Relaxed surfaces of CdAlBiTe (Pmn21)

Miller indices refer to the conventional cell with roughly a = 4.6 Å, b = 9.1 Å, c = 6.4 Å. A slab's termination, or an adsorbate's site, needn't be the most stable one. Unless it was free, the lattice is the bulk crystal's, which may come from another functional.

A (010) slab (4 Al, 4 Bi, 4 Cd and 4 Te atoms), relaxed in r2SCAN:
16
Lattice="4.5368 0 0 0 6.4859 0 0 0 30.36" pbc="T T F"
Te 0 1.37 7.083
Cd 2.268 2.858 7.854
Al 0 0.159 9.432
Bi 2.268 5.088 9.595
Bi 0 1.81 11.649
Al 2.268 3.381 11.749
Cd 0 6.471 13.847
Te 2.268 4.736 14.04
Te 0 1.493 16.32
Cd 2.268 3.228 16.513
Al 0 0.138 18.611
Bi 2.268 5.053 18.711
Bi 0 1.845 20.765
Al 2.268 3.402 20.928
Cd 0 6.101 22.506
Te 2.268 4.613 23.277
